Relaxed surfaces of Pt2In3 (P-3m1)

Miller indices refer to the conventional cell with roughly a = 4.5 Å, c = 11.1 Å. A slab's termination, or an adsorbate's site, needn't be the most stable one. Unless it was free, the lattice is the bulk crystal's, which may come from another functional.

A (01-12) slab (24 In and 16 Pt atoms), relaxed in r2SCAN:
40
Lattice="4.5717 0 0 0 13.6813 0 0 0 27.1443" pbc="T T F"
In 0 7.056 7.497
Pt 2.286 8.559 7.903
In 0 10.104 8
In 2.286 3.129 8.331
Pt 0 4.622 8.795
Pt 2.286 11.425 8.844
In 0 13.004 8.999
In 2.286 6.139 9.269
Pt 2.286 0.715 9.721
In 0 2.283 10.228
In 2.286 9.169 10.516
Pt 0 10.7 11.025
In 0 5.327 11.43
In 2.286 12.167 11.477
Pt 2.286 6.85 11.949
Pt 0 0.016 11.993
In 2.286 1.58 12.375
In 0 8.356 12.512
Pt 0 3.011 12.966
In 2.286 4.601 13.467
In 0 11.372 13.677
Pt 2.286 12.961 14.179
In 2.286 7.616 14.632
In 0 0.711 14.769
Pt 2.286 2.276 15.152
Pt 0 9.122 15.195
In 0 3.805 15.667
In 2.286 10.646 15.714
Pt 2.286 5.273 16.119
In 0 6.804 16.629
In 2.286 0.008 16.916
Pt 0 1.576 17.424
In 0 9.834 17.875
In 2.286 2.969 18.145
Pt 0 4.547 18.3
Pt 2.286 11.351 18.349
In 0 12.844 18.813
In 2.286 5.869 19.145
Pt 0 7.414 19.241
In 2.286 8.917 19.647

A (0001) slab (6 In and 4 Pt atoms), relaxed in r2SCAN with the first 4 atoms held:
10
Lattice="4.5717 0 0 -2.2858 3.9592 0 0 0 23.7008" pbc="T T F"
In 0 0 10.762
Pt 0 2.639 11.764
In 2.286 1.32 12.63
Pt 0 0 13.646
In 2.286 1.32 7.228
Pt 0 0 8.086
In 0 2.639 8.954
In 0 2.639 14.715
Pt 2.286 1.32 15.502
In 0 0 16.587

A (01-13) slab (24 In and 16 Pt atoms), relaxed in r2SCAN with the first 16 atoms held:
40
Lattice="4.5717 0 0 -2.2858 16.2958 0 0 0 24.6846" pbc="T T F"
In 2.286 11.752 10.326
Pt 0 13.41 10.489
In 2.286 15.068 10.651
Pt 2.286 0.327 10.924
In 0 1.975 11.097
In 0 5.128 11.595
Pt 2.286 6.705 11.844
In 0 8.282 12.093
In 0 11.435 12.591
Pt 2.286 13.083 12.765
In 0 14.638 13.037
Pt 0 0 13.199
In 2.286 1.658 13.362
Pt 0 3.213 13.634
In 2.286 4.861 13.808
In 2.286 8.014 14.306
In 0.002 9.108 7.308
In 0.002 6.002 7.405
Pt 2.287 7.542 7.496
In 0.002 12.194 7.75
Pt 2.289 10.564 7.879
In 0 15.37 8.243
Pt 2.289 13.631 8.372
In 2.288 2.224 8.837
Pt 0.001 3.862 9.153
In 2.287 5.414 9.339
In 2.287 8.633 9.926
Pt 0.001 10.227 10.13
Pt -0.001 9.566 14.578
In 2.285 11.146 14.736
In 2.285 14.444 15.263
Pt -0.001 16.077 15.457
Pt 2.285 2.896 15.786
In -0.001 1.305 15.959
Pt 2.285 5.968 16.218
In 0 4.387 16.396
In -0.001 7.489 16.385
In 0 10.92 16.99
Pt 2.285 12.486 17.08
In -0.001 14.05 17.332
